Relaxed structures: P4/nmm ZrS(001) on P-3m1 Ge2As2Te5(0001)

8 cells of ZrS(001) on 7 of Ge2As2Te5(0001), with [010] along [1-100]; the film is strained by +0.1% and −0.9% in the plane and +0.7% along its normal. The learned potential PET-MAD placed the film on the substrate, for up to three pairs of terminations. DFT then relaxed up to 6 Å on each side of the interface, with the rest of the substrate held and the rest of the film rigid, and the same atoms of each slab alone.

The interface (28 As, 28 Ge, 48 S, 70 Te and 48 Zr atoms), relaxed in r2SCAN+rVV10:
222
Lattice="0 7.1205 0 -14.3886 -3.5602 0 0 0 61.44" pbc="T T F"
Te -12.332 -2.373 6.706
Te -10.276 1.187 6.706
Te -6.165 1.187 6.706
Te -2.054 1.187 6.706
Te -8.221 4.747 6.706
Te -4.11 4.747 6.706
Te 0.001 4.747 6.706
As -12.332 0.002 8.27
As -8.221 0.002 8.27
As -4.11 0.002 8.27
As 0.001 0.002 8.27
As -10.277 3.562 8.27
As -6.166 3.562 8.27
As -2.055 3.562 8.27
Te -14.384 -1.185 10.096
Te -10.273 -1.185 10.096
Te -6.162 -1.185 10.096
Te -12.329 2.375 10.096
Te -8.218 2.375 10.096
Te -4.107 2.375 10.096
Te -2.051 5.935 10.096
Ge -12.333 -2.373 11.794
Ge -10.278 1.187 11.794
Ge -6.167 1.187 11.794
Ge -2.056 1.187 11.794
Ge -8.222 4.747 11.794
Ge -4.111 4.747 11.794
Ge 0 4.747 11.794
Te -12.333 0 13.568
Te -8.222 0 13.568
Te -4.111 0 13.568
Te 0 0 13.568
Te -10.278 3.56 13.568
Te -6.167 3.56 13.568
Te -2.056 3.56 13.568
Ge -10.278 -1.187 15.341
Ge -6.167 -1.187 15.341
Ge -12.333 2.374 15.341
Ge -8.222 2.373 15.341
Ge -4.111 2.373 15.341
Ge 0 2.373 15.341
Ge -2.056 5.934 15.341
Te -12.333 -2.373 17.043
Te -10.278 1.187 17.043
Te -6.167 1.187 17.043
Te -2.056 1.187 17.043
Te -8.222 4.747 17.043
Te -4.111 4.747 17.043
Te 0 4.747 17.043
As -12.333 0 18.909
As -8.222 0 18.909
As -4.111 0 18.909
As 0 0 18.909
As -10.278 3.56 18.909
As -6.167 3.56 18.909
As -2.056 3.56 18.909
Te -10.278 -1.187 20.443
Te -6.167 -1.187 20.443
Te -12.333 2.374 20.443
Te -8.222 2.373 20.443
Te -4.111 2.373 20.443
Te 0 2.373 20.443
Te -2.056 5.934 20.443
Te -12.333 -2.373 23.578
Te -10.278 1.187 23.578
Te -6.167 1.187 23.578
Te -2.056 1.187 23.578
Te -8.222 4.747 23.578
Te -4.111 4.747 23.578
Te 0 4.747 23.578
As -12.333 0 25.112
As -8.222 0 25.112
As -4.111 0 25.112
As 0 0 25.112
As -10.278 3.56 25.112
As -6.167 3.56 25.112
As -2.056 3.56 25.112
Te -10.278 -1.187 26.978
Te -6.167 -1.187 26.978
Te -12.333 2.374 26.978
Te -8.222 2.373 26.978
Te -4.111 2.373 26.978
Te 0 2.373 26.978
Te -2.056 5.934 26.978
Ge -12.333 -2.373 28.679
Ge -10.278 1.187 28.679
Ge -6.167 1.187 28.679
Ge -2.056 1.187 28.679
Ge -8.222 4.747 28.679
Ge -4.111 4.747 28.679
Ge 0 4.747 28.679
Te -12.333 0 30.453
Te -8.222 0 30.453
Te -4.111 0 30.453
Te 0 0 30.453
Te -10.278 3.56 30.453
Te -6.167 3.56 30.453
Te -2.056 3.56 30.453
Ge -10.278 -1.187 32.227
Ge -6.167 -1.187 32.227
Ge -12.333 2.374 32.227
Ge -8.222 2.373 32.227
Ge -4.111 2.373 32.227
Ge 0 2.373 32.227
Ge -2.056 5.934 32.227
Te -14.355 1.2 33.932
Te -10.268 1.233 33.911
Te -6.182 1.228 33.913
Te -2.091 1.193 33.934
Te -8.227 4.773 33.935
Te -12.333 -2.364 33.951
Te -4.109 4.758 33.956
As -10.173 3.633 35.623
As -6.266 3.636 35.647
As -14.22 -3.483 35.737
As -4.017 0.083 35.832
As -2.208 3.645 35.761
As -12.41 0.079 35.853
As -8.219 0.067 35.874
Te -10.204 -1.17 37.349
Te -6.256 -1.176 37.35
Te -8.203 2.402 37.254
Te -14.19 -1.214 37.37
Te -3.89 2.35 37.375
Te -12.536 2.351 37.366
Te -2.256 5.908 37.369
S -11.822 0.557 40.097
S -8.247 0.576 40.104
S -4.671 0.554 40.094
S -1.049 0.554 40.069
S -11.814 4.121 40.106
S -8.249 4.107 40.122
S -4.676 4.119 40.098
S -1.051 4.115 40.066
Zr -13.641 -1.225 40.526
Zr -2.876 2.334 40.544
Zr -2.85 5.894 40.526
Zr -10.03 -1.213 40.555
Zr -6.464 -1.217 40.552
Zr -13.613 2.336 40.553
Zr -10.038 2.337 40.663
Zr -6.456 2.337 40.656
Zr -11.853 0.561 42.702
Zr -8.247 0.559 42.724
Zr -4.643 0.562 42.697
Zr -1.054 0.562 42.665
Zr -11.854 4.12 42.707
Zr -8.247 4.121 42.733
Zr -4.644 4.121 42.7
Zr -1.055 4.122 42.665
S -13.651 -1.219 43.221
S -10.052 -1.219 43.242
S -6.443 -1.219 43.24
S -13.656 2.34 43.225
S -2.842 2.341 43.223
S -2.846 5.902 43.22
S -10.054 2.341 43.273
S -6.44 2.34 43.27
S -11.846 0.558 45.549
S -8.249 0.558 45.549
S -4.652 0.558 45.549
S -1.055 0.558 45.549
S -11.846 4.118 45.549
S -8.249 4.118 45.549
S -4.652 4.118 45.549
S -1.055 4.118 45.549
Zr -13.645 -1.222 46.189
Zr -10.047 -1.222 46.189
Zr -6.45 -1.222 46.189
Zr -13.645 2.338 46.189
Zr -10.047 2.338 46.189
Zr -6.45 2.338 46.189
Zr -2.853 2.338 46.189
Zr -2.853 5.898 46.189
Zr -11.846 0.557 48.248
Zr -8.249 0.557 48.248
Zr -4.652 0.557 48.248
Zr -1.055 0.557 48.248
Zr -11.846 4.118 48.248
Zr -8.249 4.118 48.248
Zr -4.652 4.118 48.248
Zr -1.055 4.118 48.248
S -13.645 -1.223 48.889
S -10.048 -1.223 48.889
S -6.45 -1.223 48.889
S -13.645 2.338 48.889
S -10.048 2.338 48.889
S -6.45 2.338 48.889
S -2.853 2.338 48.889
S -2.853 5.898 48.889
S -11.846 0.549 51.215
S -8.248 0.549 51.215
S -4.651 0.549 51.215
S -1.054 0.549 51.215
S -11.846 4.109 51.215
S -8.248 4.109 51.215
S -4.651 4.109 51.215
S -1.054 4.109 51.215
Zr -13.645 -1.232 51.939
Zr -10.048 -1.232 51.939
Zr -6.451 -1.232 51.939
Zr -13.645 2.328 51.939
Zr -10.048 2.328 51.939
Zr -6.451 2.328 51.939
Zr -2.854 2.328 51.939
Zr -2.854 5.888 51.939
Zr -11.852 0.549 53.878
Zr -8.255 0.549 53.878
Zr -4.658 0.549 53.878
Zr -1.061 0.549 53.878
Zr -11.852 4.109 53.878
Zr -8.255 4.109 53.878
Zr -4.658 4.109 53.878
Zr -1.061 4.109 53.878
S -13.651 -1.231 54.61
S -10.054 -1.231 54.61
S -6.457 -1.231 54.61
S -13.651 2.329 54.61
S -10.054 2.329 54.61
S -6.457 2.329 54.61
S -2.86 2.329 54.61
S -2.86 5.889 54.61

The strained slab of P4/nmm ZrS(001) alone (48 S and 48 Zr atoms), relaxed in r2SCAN+rVV10:
96
Lattice="0 7.1205 0 -14.3886 -3.5602 0 0 0 28" pbc="T T F"
S -11.851 0.565 6.768
S -8.254 0.565 6.768
S -4.657 0.565 6.768
S -1.06 0.565 6.768
S -11.851 4.126 6.768
S -8.254 4.126 6.768
S -4.657 4.126 6.768
S -1.06 4.126 6.768
Zr -13.65 -1.214 7.468
Zr -10.053 -1.214 7.468
Zr -6.456 -1.214 7.468
Zr -13.65 2.346 7.468
Zr -10.053 2.346 7.468
Zr -6.456 2.346 7.468
Zr -2.859 2.346 7.468
Zr -2.859 5.906 7.468
Zr -11.851 0.562 9.487
Zr -8.254 0.561 9.487
Zr -4.657 0.561 9.487
Zr -1.06 0.561 9.487
Zr -11.851 4.122 9.487
Zr -8.254 4.122 9.487
Zr -4.657 4.122 9.487
Zr -1.06 4.122 9.487
S -13.65 -1.219 10.066
S -10.053 -1.219 10.066
S -6.456 -1.219 10.066
S -13.65 2.342 10.066
S -10.053 2.342 10.066
S -6.456 2.342 10.066
S -2.858 2.342 10.066
S -2.858 5.902 10.066
S -11.851 0.562 12.332
S -8.254 0.562 12.332
S -4.657 0.562 12.332
S -1.06 0.562 12.332
S -11.851 4.123 12.332
S -8.254 4.123 12.332
S -4.657 4.123 12.332
S -1.06 4.123 12.332
Zr -13.65 -1.218 12.972
Zr -10.053 -1.218 12.972
Zr -6.455 -1.218 12.972
Zr -13.65 2.343 12.972
Zr -10.053 2.343 12.972
Zr -6.455 2.343 12.972
Zr -2.858 2.342 12.972
Zr -2.858 5.903 12.972
Zr -11.851 0.562 15.031
Zr -8.254 0.562 15.031
Zr -4.657 0.562 15.031
Zr -1.06 0.562 15.031
Zr -11.851 4.122 15.031
Zr -8.254 4.122 15.031
Zr -4.657 4.122 15.031
Zr -1.06 4.122 15.031
S -13.65 -1.218 15.672
S -10.053 -1.218 15.672
S -6.456 -1.218 15.672
S -13.65 2.342 15.672
S -10.053 2.342 15.672
S -6.456 2.342 15.672
S -2.858 2.342 15.672
S -2.858 5.903 15.672
S -11.851 0.554 17.998
S -8.254 0.554 17.998
S -4.657 0.553 17.998
S -1.06 0.553 17.998
S -11.851 4.114 17.998
S -8.254 4.114 17.998
S -4.657 4.114 17.998
S -1.06 4.114 17.998
Zr -13.65 -1.227 18.723
Zr -10.053 -1.228 18.723
Zr -6.456 -1.228 18.723
Zr -13.65 2.333 18.723
Zr -10.053 2.333 18.723
Zr -6.456 2.333 18.723
Zr -2.859 2.333 18.723
Zr -2.859 5.893 18.723
Zr -11.857 0.553 20.661
Zr -8.26 0.553 20.661
Zr -4.663 0.553 20.661
Zr -1.066 0.553 20.661
Zr -11.857 4.113 20.661
Zr -8.26 4.113 20.661
Zr -4.663 4.113 20.661
Zr -1.066 4.113 20.661
S -13.657 -1.226 21.393
S -10.059 -1.226 21.393
S -6.462 -1.226 21.393
S -13.657 2.334 21.393
S -10.059 2.334 21.393
S -6.462 2.334 21.393
S -2.865 2.334 21.393
S -2.865 5.894 21.393
